Relaxed point defects in Rb2Cu2TeS (Pmmn)

Each is one defect in a periodic cell, named by the atoms that it adds and removes. Nearby atoms may have rearranged, and its site needn't be the most stable one. Unless it was free, the lattice is the bulk crystal's, which may come from another functional.

Ni in place of one Cu atom (Cu15NiRb16S8Te8, charge +1, atomic moments summing to 1.8 μB), loosely relaxed in r2SCAN:
48
Lattice="0 10.6519 0 -10.1703 5.3259 0 0 0 15.2353" pbc="T T T"
Rb -8.899 6.65 1.806
Rb -3.815 6.65 1.783
Rb -8.9 11.978 1.757
Rb -3.815 11.977 1.766
Te -6.359 3.989 1.978
Te -1.271 3.987 1.984
Te -6.359 9.31 1.974
Te -1.271 9.316 1.988
Cu -5.073 3.989 4.063
Cu -2.55 3.99 4.072
Cu -10.161 9.318 4.072
Cu -7.635 9.321 4.067
Cu -5.075 9.318 4.062
Cu -2.551 9.312 4.076
Cu -10.16 14.634 4.074
Cu -7.633 14.641 4.07
S -3.818 3.996 5.801
S -8.895 9.313 5.801
S -3.822 9.311 5.801
S -8.894 14.646 5.803
Rb -1.264 1.328 6.049
Rb -6.355 6.656 6.032
Rb -1.276 6.652 6.069
Rb -6.354 11.979 6.074
Rb -3.787 3.969 9.103
Rb -8.936 9.383 9.092
Rb -3.778 9.35 9.098
Rb -8.936 14.59 9.09
S -1.242 1.341 9.415
S -6.404 6.67 9.442
S -1.326 6.656 9.433
S -6.339 11.988 9.439
Cu -10.147 6.665 11.134
Cu -2.495 1.336 11.156
Ni -7.626 6.66 11.16
Cu -5.145 6.658 11.184
Cu -2.582 6.656 11.164
Cu -0.047 6.667 11.155
Cu -7.62 11.99 11.155
Cu -5.073 11.986 11.164
Te -8.887 6.654 13.234
Te -3.873 6.652 13.247
Te -8.921 11.987 13.227
Te -3.767 11.99 13.236
Rb -1.281 4.019 13.548
Rb -6.337 3.93 13.55
Rb -1.292 9.3 13.559
Rb -6.329 9.391 13.551

Ni in place of one Cu atom (Cu15NiRb16S8Te8, charge -1), relaxed in r2SCAN:
48
Lattice="0 10.6519 0 -10.1703 5.3259 0 0 0 15.2353" pbc="T T T"
Rb -8.897 6.651 1.653
Rb -3.82 6.653 1.711
Rb -8.892 11.978 1.684
Rb -3.812 11.976 1.695
Te -6.352 3.984 2.009
Te -1.271 3.993 2.019
Te -6.356 9.319 2.01
Te -1.269 9.313 2.016
Cu -7.631 3.997 4.102
Cu -5.071 3.995 4.1
Cu -2.546 4.001 4.109
Cu -10.157 9.306 4.106
Cu -7.633 9.314 4.103
Cu -5.072 9.317 4.1
Cu -2.547 9.308 4.106
Cu -10.156 14.647 4.103
S -3.814 3.998 5.839
S -8.894 9.314 5.84
S -3.812 9.316 5.837
S -8.893 14.651 5.838
Rb -6.37 11.982 6.124
Rb -1.268 1.328 6.154
Rb -6.342 6.658 6.19
Rb -1.23 6.659 6.155
Rb -3.832 4.027 9.195
Rb -8.818 9.254 9.238
Rb -3.831 9.301 9.203
Rb -8.805 14.732 9.24
S -1.311 1.337 9.438
S -1.274 6.67 9.439
S -6.336 11.995 9.418
S -6.351 6.671 9.481
Cu -10.114 6.662 11.112
Cu -7.606 11.996 11.145
Cu -2.507 1.343 11.207
Ni -7.613 6.668 11.166
Cu -5.111 6.667 11.237
Cu -2.552 6.66 11.163
Cu -0.004 6.671 11.16
Cu -5.073 11.993 11.152
Te -8.877 11.99 13.239
Te -8.898 6.671 13.262
Te -3.738 6.662 13.302
Te -3.844 11.991 13.266
Rb -6.38 4.071 13.378
Rb -6.384 9.259 13.376
Rb -1.236 3.976 13.47
Rb -1.241 9.353 13.45

Ni in place of one Cu atom (Cu15NiRb16S8Te8, atomic moments summing to 0.9 μB), loosely relaxed in r2SCAN:
48
Lattice="0 10.6519 0 -10.1703 5.3259 0 0 0 15.2353" pbc="T T T"
Rb -8.894 6.654 1.749
Rb -8.895 11.979 1.734
Rb -3.811 11.979 1.743
Rb -3.813 6.652 1.76
Te -6.355 3.985 2
Te -1.267 3.991 2.01
Te -6.357 9.317 2.002
Te -1.267 9.317 2.007
Cu -5.071 3.993 4.09
Cu -2.546 4 4.1
Cu -10.156 9.311 4.098
Cu -7.631 9.317 4.095
Cu -5.071 9.316 4.09
Cu -2.547 9.31 4.097
Cu -10.156 14.645 4.096
Cu -7.63 14.646 4.093
S -3.814 4.002 5.828
S -8.891 9.312 5.83
S -3.813 9.311 5.827
S -8.891 14.652 5.828
Rb -1.267 1.329 6.105
Rb -6.342 6.656 6.106
Rb -1.246 6.658 6.116
Rb -6.355 11.983 6.105
Rb -3.784 4.001 9.162
Rb -8.899 9.334 9.158
Rb -3.775 9.335 9.162
Rb -8.888 14.656 9.158
S -1.284 1.344 9.427
S -1.278 6.666 9.441
S -6.338 11.992 9.431
S -6.351 6.655 9.463
Cu -10.147 6.66 11.129
Cu -2.515 1.343 11.179
Ni -7.609 6.662 11.168
Cu -5.094 6.668 11.209
Cu -2.534 6.661 11.18
Cu -0.003 6.672 11.163
Cu -7.608 11.998 11.156
Cu -5.079 11.995 11.166
Te -8.886 11.992 13.246
Te -8.911 6.665 13.254
Te -3.786 6.66 13.283
Te -3.807 11.995 13.26
Rb -6.328 3.994 13.502
Rb -1.256 3.999 13.521
Rb -6.331 9.334 13.497
Rb -1.265 9.332 13.516
